Relaxed structures from a DFT study of an O vacancy near the interface of amorphous HfO2 on amorphous In3GaZn2O8

They can include metastable forms and reference structures, such as a clean host or a free molecule. Learned potentials proposed many of the starting structures, and made any amorphous part.

A periodic cell (Ga20Hf80In60O319Zn40, charge +2), relaxed in HSE06:
519
Lattice="11 11 0 -11 11 0 0 0 26.6804" pbc="T T T"
O 4.352 5.777 0.332
In 1.725 9.24 0.259
O 4.345 16.8 0.326
In 1.711 20.246 0.275
O -5.966 11.049 0.544
O 5.032 11.04 0.529
O -7.52 8.304 0.721
O 3.485 8.287 0.73
Ga 0.846 4.079 0.758
Ga 0.823 15.074 0.759
O -0.474 5.401 0.921
O -0.494 16.399 0.949
In -1.343 1.824 0.956
In -1.352 12.824 0.961
O 0.441 7.779 1.132
Zn -5.923 12.902 1.115
Zn 5.054 12.896 1.096
O 0.401 18.796 1.13
O -3.961 5.333 1.42
Zn -4.086 7.418 1.417
Zn 6.912 7.419 1.42
O -3.569 9.687 1.471
O 7.425 9.674 1.465
O -3.96 16.322 1.455
O -2.126 7.374 1.574
O -2.14 18.363 1.58
In -1.392 9.419 1.797
In -1.389 20.394 1.81
O 0.615 2.597 1.923
O 0.692 10.224 1.89
In -9.083 11.949 1.914
In 1.906 11.951 1.896
O 0.584 13.584 1.916
O 0.7 21.222 1.921
O 1.956 5.064 1.986
In -6.152 9.536 1.965
In 4.854 9.533 1.957
O 1.941 16.067 1.966
In 3.673 6.535 2.107
In 3.663 17.541 2.104
In -2.095 5.291 2.341
Zn -3.784 11.434 2.306
Zn 7.216 11.437 2.256
Ga 0.757 6.461 2.418
O -7.437 13.175 2.433
O 3.547 13.17 2.426
Zn -5.072 15.14 2.437
Zn 5.921 15.154 2.405
In -2.101 16.293 2.396
Ga 0.735 17.464 2.403
O -1.774 11.428 2.5
O 9.239 11.41 2.474
O 6.447 13.31 2.48
O -4.559 13.302 2.554
O -1.809 3.236 2.77
O -5.616 7.644 2.754
O 5.389 7.639 2.764
O -7.894 10.425 2.947
O 3.101 10.422 2.919
O -1.835 14.235 2.854
Zn 3.035 3.828 3.295
O 2.143 7.351 3.319
Zn 3.014 14.833 3.273
O 2.123 18.365 3.266
O 4.606 16.051 3.44
O 4.618 5.062 3.467
O 5.762 10.738 3.53
O -5.235 10.727 3.553
O -0.487 5.965 3.665
In 1.519 9.256 3.675
O -0.495 17.01 3.681
In 1.529 20.253 3.709
Zn -6.788 11.873 3.841
Zn 4.195 11.863 3.833
O -0.743 9.123 3.895
Zn 7.764 13.474 3.927
O -0.741 20.114 3.937
In 0.009 3.422 4.011
Zn -3.272 13.466 4.044
In -0.019 14.393 4.037
O -3.084 5.665 4.237
O -3.071 16.644 4.313
O 0.605 1.348 4.351
O 0.598 12.341 4.362
In -1.092 11.139 4.546
In 9.925 11.143 4.523
In -5.224 6.604 4.645
In 5.852 6.576 4.623
In -1.765 7.41 4.669
In -1.743 18.404 4.736
O 1.882 4.026 4.806
O 7.303 8.144 4.847
O 1.838 15.03 4.768
O -3.724 8.125 4.862
O 8.002 11.73 4.907
O -3.012 11.707 5.001
In -4.396 9.954 5.328
In 6.629 9.978 5.293
O -7.58 12.374 5.477
O 3.437 12.366 5.482
O 7.067 14.143 5.64
O -1.188 3.721 5.66
O 1.831 9.298 5.733
O -1.148 14.837 5.722
O 3.839 17.926 5.675
Ga -2.895 4.691 5.845
O -3.876 14.116 5.802
O 1.771 20.208 5.775
O 3.992 6.947 5.881
Ga -2.897 15.693 5.969
In 2.639 5.295 6.246
In 2.605 16.299 6.201
O -4.676 5.538 6.337
O -6.324 9.748 6.298
O 4.74 9.781 6.313
In 1.503 12.144 6.265
In -9.522 12.159 6.251
O -4.639 16.571 6.385
Ga -7.672 8.472 6.515
Ga 3.346 8.56 6.52
O -1.08 7.913 6.552
O -0.377 11.036 6.563
O 10.634 10.986 6.56
O -1.228 18.823 6.715
Zn 5.502 14.638 6.823
Ga -6.778 11.458 6.861
Ga 4.241 11.477 6.884
In 7.617 12.496 6.899
Zn 0.307 9.183 6.978
Zn -5.387 14.654 7.047
Zn 0.225 20.1 6.989
In -3.394 12.394 7.06
O -3.618 10.325 7.211
O 7.458 10.443 7.151
O -5.477 12.595 7.398
O 5.561 12.619 7.385
O -2.195 5.337 7.468
O 1.052 5.51 7.496
O 3.823 15.272 7.472
O 1.041 16.618 7.514
O 4.04 4.643 7.609
In -0.435 4.002 7.672
In -0.35 15.022 7.67
O -2.267 16.253 7.682
Zn 5.431 6.474 7.813
O 0.812 2.26 7.939
O -8.312 11.329 7.85
O 2.731 11.299 7.893
O 0.849 13.274 7.928
Ga -1.828 7.07 7.96
Ga -2.321 18.074 7.977
O -1.939 2.323 8.072
Zn -4.546 6.044 8.156
O -1.937 13.327 8.168
O 2.901 8.117 8.267
O 2.873 19.11 8.285
O 6.995 7.691 8.422
In -0.691 11.555 8.604
In 10.261 11.59 8.557
O -3.429 7.569 8.766
O 6.369 15.049 8.767
O 0.527 9.75 8.863
O 0.52 20.674 8.902
Zn 1.502 6.735 8.981
In 6.952 9.755 9.007
O -4.738 14.758 9.031
Zn 1.664 17.675 8.993
In -3.965 9.713 9.146
O -0.565 7.008 9.315
In -8.28 9.889 9.413
Zn -5.55 12.417 9.431
Zn 5.421 12.35 9.395
Zn -8.955 12.931 9.401
Zn 2.117 12.93 9.374
In 2.661 9.802 9.531
In 4.36 15.426 9.504
O 4.994 10.423 9.598
O -3.773 11.839 9.639
In -2.829 14.689 9.636
In 4.336 4.418 9.714
O 8.993 10.092 9.669
O -6.179 10.422 9.658
O 7.277 12.239 9.743
In -2.974 3.337 9.761
O -0.941 4.211 9.799
O -5.636 6.34 9.815
O 5.173 6.397 9.81
O -1.902 9.983 9.775
O -0.769 15.357 9.769
O -1.736 18.369 9.754
O -7.105 13.414 9.867
O 3.976 13.446 9.885
Ga -0.603 19.87 10.161
O 2.637 5.661 10.252
Ga -0.46 8.796 10.271
O 2.766 16.63 10.281
O -0.59 1.141 10.538
O -0.57 12.194 10.542
O 0.594 18.311 10.627
In 6.951 7.038 10.74
O 1.351 8.037 10.744
O 2.304 11.437 10.741
Ga -1.18 5.881 10.787
O -8.738 11.422 10.765
Ga -0.899 16.962 10.754
In -3.916 7.026 10.964
O -4.555 8.973 11.101
O 6.725 9.052 11.086
O 1.633 2.958 11.246
O -2.959 5.213 11.178
In -7.025 7.09 11.15
In 3.74 7.189 11.189
In -2.498 11.643 11.228
O 1.652 13.916 11.19
In 8.471 11.526 11.27
O -2.787 16.508 11.253
O -1.844 7.634 11.362
O -7.776 8.952 11.428
O 3.615 9.162 11.548
Ga -5.981 10.095 11.54
In -0.405 2.987 11.573
Ga 5.227 10.097 11.556
O -2.525 13.805 11.574
In -0.386 14.002 11.619
O -2.472 2.659 11.778
Zn -10.298 11.294 11.851
Zn 0.759 11.372 11.878
In -7.47 12.899 11.909
In 3.576 12.856 11.923
O -0.209 20.51 11.968
O 4.055 4.091 12.055
In 2.01 4.828 12.068
O -0.197 9.677 12.106
O 4.09 14.981 12.129
In 2.089 15.697 12.119
O -0.132 5.224 12.189
O -5.637 11.863 12.225
O 5.467 11.865 12.229
O -0.101 16.093 12.216
O 5.48 6.748 12.505
O -5.503 6.663 12.566
In 1.364 19.146 12.586
In 1.309 8.338 12.816
Zn -2.95 15.264 12.849
Zn -2.921 4.164 12.93
O -3.005 10.717 12.988
O 2.632 6.616 13.146
In -1.897 8.831 13.085
O 8.144 10.716 13.095
O 2.661 17.513 13.1
O -0.095 1.472 13.203
Ga 5.003 5.11 13.242
O -0.251 12.486 13.174
Ga 5.018 16.013 13.286
O -5.936 9.768 13.513
O 2.59 11.93 13.54
O -8.369 12.032 13.595
O 5.277 9.832 13.651
O -0.243 18.341 13.706
O 6.445 15.049 13.847
O -4.596 15.083 13.764
In -1.481 20.101 13.771
O -0.329 7.519 13.878
Zn 6.043 8.051 13.928
O 1.31 4.057 13.951
Zn -5.151 8.017 13.986
O 1.253 14.83 13.958
O -3.278 7.81 14.149
O -3.069 18.858 14.121
Hf -4.736 11.35 14.184
Hf 6.389 11.428 14.226
Zn -7.713 10.309 14.334
Zn 3.431 10.32 14.311
O -1.709 4.449 14.429
Hf -0.051 5.633 14.396
O -1.802 15.491 14.397
Hf -0.023 16.462 14.353
O 2.21 19.69 14.512
Hf 1.297 2.235 14.589
O 2.252 8.751 14.655
Hf 1.169 12.937 14.7
Zn -1.293 11.711 14.753
Zn 9.832 11.794 14.768
O 4.316 5.275 14.97
O 4.314 16.257 14.987
O -5.791 12.904 15.078
O 5.215 12.916 15.118
O -0.182 21.091 15.163
Hf 3.17 6.994 15.337
Hf 3.088 17.957 15.271
O 0.45 10.899 15.38
O -3.042 11.38 15.427
O 8.074 11.545 15.411
Zn -2.737 6.743 15.606
O 4.95 7.953 15.606
Zn -2.726 17.703 15.577
O -0.374 2.323 15.73
O -6.158 7.924 15.658
O -0.578 13.377 15.693
Hf -5.184 14.867 15.746
O 1.473 5.955 15.812
Hf 5.817 14.898 15.81
O 1.485 16.826 15.784
O -5.422 10.632 16.022
O -1.021 5.941 16.242
O 5.878 10.749 16.183
O -8.211 10.809 16.199
O 2.443 13.321 16.233
O -8.499 13.459 16.19
O -1.002 16.912 16.204
O 3.126 10.694 16.259
O -4.093 5.486 16.389
O -3.519 13.794 16.38
O 7.495 13.838 16.43
Hf -1.75 14.838 16.434
O -4.05 16.426 16.361
Hf -1.688 3.803 16.46
Hf 1.194 20.571 16.642
Hf 1.38 9.725 16.674
Hf -6.761 12.168 16.785
Hf 4.331 12.192 16.851
O -3.378 7.939 17.082
O 7.617 7.909 17.08
O 2.303 18.845 17.12
Hf -5.227 8.905 17.18
Hf 5.793 8.912 17.189
O 2.506 7.831 17.258
Hf 7.759 11.922 17.338
Hf -3.207 11.955 17.349
O -6.335 14.369 17.322
O 4.616 14.385 17.348
O -0.21 8.289 17.382
O -0.311 19.197 17.456
O 0.149 4.123 17.589
O 0.141 15.106 17.582
Hf 0.604 17.346 17.608
Hf 0.655 6.433 17.658
O -1.534 10.703 17.678
O 9.412 10.676 17.707
Hf 2.012 3.319 17.91
Hf 2.041 14.308 17.898
O -1.726 2.102 18.2
O -2.35 4.667 18.184
O -5.096 12.235 18.241
O -1.754 13.098 18.247
O -2.355 15.665 18.207
Hf -1.968 8.826 18.34
O 5.929 12.268 18.328
Hf -3.932 16.997 18.34
Hf -3.911 6.018 18.353
O -5.727 7.394 18.427
O 5.284 7.365 18.41
O -9.824 10.621 18.413
Hf -2.023 19.79 18.408
O -6.55 9.9 18.481
O 4.476 9.885 18.516
O -3.814 10.044 18.463
O 7.175 9.998 18.531
O 1.293 10.679 18.461
O -7.663 12.85 18.626
O 2.187 5.175 18.709
O 3.36 12.873 18.683
O 2.173 16.189 18.69
O 0.9 2.124 19.116
O 0.902 13.148 19.12
Hf -0.534 0.56 19.221
Hf -0.5 11.575 19.227
O -5.014 15.765 19.32
O 5.976 15.799 19.302
Hf -0.951 3.691 19.444
Hf 3.616 8.138 19.388
Hf -5.778 13.961 19.407
Hf -0.929 14.69 19.437
O -0.31 5.877 19.502
O -2.649 7.204 19.498
Hf -7.342 8.173 19.479
Hf 5.235 13.99 19.459
O -0.307 16.879 19.508
O -2.693 18.156 19.52
O 1.505 7.715 19.731
O 1.556 18.744 19.776
O -0.979 9.496 19.991
Hf -5.12 10.715 19.997
Hf 5.877 10.675 20.04
O -1.018 20.475 20.041
Hf -8.534 11.684 20.073
Hf 2.502 11.673 20.098
O -4.183 13.364 20.453
O 6.832 13.454 20.509
Hf 1.535 5.782 20.642
Hf 1.545 16.796 20.629
O -1.181 1.964 20.691
O -2.3 4.522 20.713
O 3.624 6.549 20.654
O 2.712 9.709 20.742
O -6.511 12.037 20.688
O 4.516 12.034 20.732
O -1.161 12.949 20.699
O -2.282 15.487 20.736
O 3.652 17.538 20.666
O -8.296 9.752 20.763
O -5.958 9.037 20.887
O 5.059 9.01 20.901
O 0.486 3.995 21.029
O -10.385 11.194 20.988
O 0.641 11.19 20.998
O 0.498 15.002 21.033
Hf -1.695 6.355 21.139
O -6.684 14.674 21.136
Hf 0.707 9.077 21.191
O 4.314 14.689 21.169
Hf -1.696 17.335 21.153
Hf 0.701 20.079 21.198
O -3.701 10.604 21.349
O 7.31 10.629 21.384
O -8.712 12.923 21.702
O 2.308 12.927 21.72
O 0.118 6.986 21.874
Hf -3.539 14.444 21.944
O 0.116 17.99 21.874
Hf 7.49 14.496 22
Hf 0.302 2.147 22.079
O -2.947 7.618 22.103
Hf 0.328 13.157 22.073
O -2.955 18.612 22.096
Hf 4.408 5.483 22.22
Hf 4.398 16.493 22.259
O -4.581 5.219 22.399
O -4.573 16.188 22.381
O 2.266 5.631 22.537
O 2.258 16.644 22.537
Hf 3.903 9.132 22.601
Hf -7.108 9.161 22.625
Hf -6.859 13.15 22.645
Hf -2.788 9.534 22.66
Hf 8.222 9.522 22.661
Hf 4.16 13.147 22.663
O 1.965 8.561 22.823
O -0.772 9.41 22.792
O 1.965 19.572 22.833
O -0.764 20.399 22.813
O -2.128 5.364 23.07
O 4.215 11.028 23.12
O -6.783 11.055 23.122
O -2.111 16.398 23.08
O -4.814 13.339 23.231
O -2.093 2.619 23.272
O -6.207 7.396 23.271
O 4.804 7.364 23.265
O 6.202 13.363 23.26
O -2.134 13.635 23.259
O 4.046 4.047 23.629
O 0.597 0.687 23.718
O 0.599 11.685 23.715
O 4.038 15.046 23.655
O 0.43 3.257 23.812
Hf -3.713 6.594 23.807
Hf 1.366 6.862 23.826
O 0.412 14.252 23.813
Hf -3.723 17.582 23.794
Hf 1.349 17.87 23.826
O -2.379 10.927 24.243
O 7.297 8.643 24.262
O -3.702 8.656 24.264
O 8.624 10.911 24.252
Hf -1.29 15.225 24.544
Hf -1.274 4.225 24.552
O -7.79 12.836 24.563
O 3.209 12.818 24.561
Hf -0.482 10.258 24.685
Hf -3.467 12.718 24.669
Hf 7.549 12.704 24.672
Hf -0.478 21.252 24.695
O -7.245 9.226 24.848
O 3.752 9.198 24.849
O -0.049 5.915 24.911
O 6.145 11.201 24.947
O -0.056 16.912 24.927
O -5.23 5.831 25
O 5.767 5.805 25.001
O 2.824 6.307 25.049
O -4.857 11.205 24.954
O 2.821 17.321 25.042
O 0.594 8.51 25.245
O 0.599 19.511 25.25
Hf 1.172 1.917 25.253
Hf -6.864 11.139 25.276
Hf 4.134 11.116 25.262
Hf 1.167 12.913 25.252
O -2.961 3.518 25.47
O -2.556 6.259 25.481
O -2.967 14.519 25.476
O -2.579 17.245 25.49
Hf 3.865 4.341 25.601
Hf -6.498 7.413 25.591
Hf 4.505 7.394 25.591
Hf 3.839 15.359 25.617
Hf -3.684 9.909 26.075
Hf 7.315 9.896 26.067
O -0.14 0.582 26.194
O -0.397 3.134 26.21
O -1.684 9.165 26.223
O -0.148 11.586 26.187
O -0.412 14.138 26.211
O -1.689 20.154 26.223
O 2.173 3.522 26.28
Zn -4.234 4.698 26.299
O 2.159 14.515 26.284
Zn -4.216 15.716 26.319
Hf -0.946 7.122 26.369
O -5.715 14.2 26.408
O 5.264 14.224 26.419
Hf -0.969 18.112 26.372
O 6.054 8.313 26.549
O -8.618 11.299 26.511
O 2.378 11.288 26.499
O -4.947 8.328 26.553
O -3.036 11.981 26.63
O 7.965 11.973 26.631
